Relaxed crystal structures

MgV4S8 (F-43m), relaxed in r2SCAN:
{"group": "F-43m", "cell": {"a": 9.869}, "sites": [["Mg", "4a", 0, 0, 0], ["V", "16e", 0.3888, 0.3888, 0.3888], ["S", "16e", 0.1388, 0.1388, 0.1388], ["S", "16e", 0.6246, 0.6246, 0.6246]]}

CaV4S8 (F-43m), relaxed in r2SCAN:
{"group": "F-43m", "cell": {"a": 10.094}, "sites": [["Ca", "4a", 0, 0, 0], ["V", "16e", 0.3884, 0.3884, 0.3884], ["S", "16e", 0.1453, 0.1453, 0.1453], ["S", "16e", 0.6219, 0.6219, 0.6219]]}

MgV4Se8 (F-43m), relaxed in r2SCAN:
{"group": "F-43m", "cell": {"a": 10.375}, "sites": [["Mg", "4a", 0, 0, 0], ["V", "16e", 0.3898, 0.3898, 0.3898], ["Se", "16e", 0.1387, 0.1387, 0.1387], ["Se", "16e", 0.6264, 0.6264, 0.6264]]}

CaV4Se8 (F-43m), relaxed in r2SCAN:
{"group": "F-43m", "cell": {"a": 10.607}, "sites": [["Ca", "4a", 0, 0, 0], ["V", "16e", 0.3893, 0.3893, 0.3893], ["Se", "16e", 0.1448, 0.1448, 0.1448], ["Se", "16e", 0.6237, 0.6237, 0.6237]]}

SrV4S8 (R3m), relaxed in r2SCAN:
{"group": "R3m", "cell": {"a": 7.306, "c": 16.864}, "sites": [["Sr", "3a", 0, 0, 0], ["V", "3a", 0, 0, 0.4962], ["V", "9b", 0.1561, 0.8439, 0.3025], ["S", "3a", 0, 0, 0.2183], ["S", "3a", 0, 0, 0.705], ["S", "9b", 0.1592, 0.8408, 0.56], ["S", "9b", 0.1971, 0.8029, 0.0612]]}

CaV4S8 (Cm), relaxed in r2SCAN:
{"group": "Cm", "cell": {"a": 11.685, "b": 6.883, "c": 7.68, "beta": 119.9}, "sites": [["Ca", "2a", 0, 0, 0], ["V", "2a", 0.001, 0, 0.5185], ["V", "2a", 0.4944, 0, 0.4991], ["V", "4b", 0.2206, 0.274, 0.4898], ["S", "2a", 0.2184, 0, 0.7045], ["S", "2a", 0.2532, 0, 0.3139], ["S", "2a", 0.7204, 0, 0.7234], ["S", "2a", 0.7406, 0, 0.2848], ["S", "4b", 0.4618, 0.2485, 0.6945], ["S", "4b", 0.4888, 0.252, 0.2847]]}
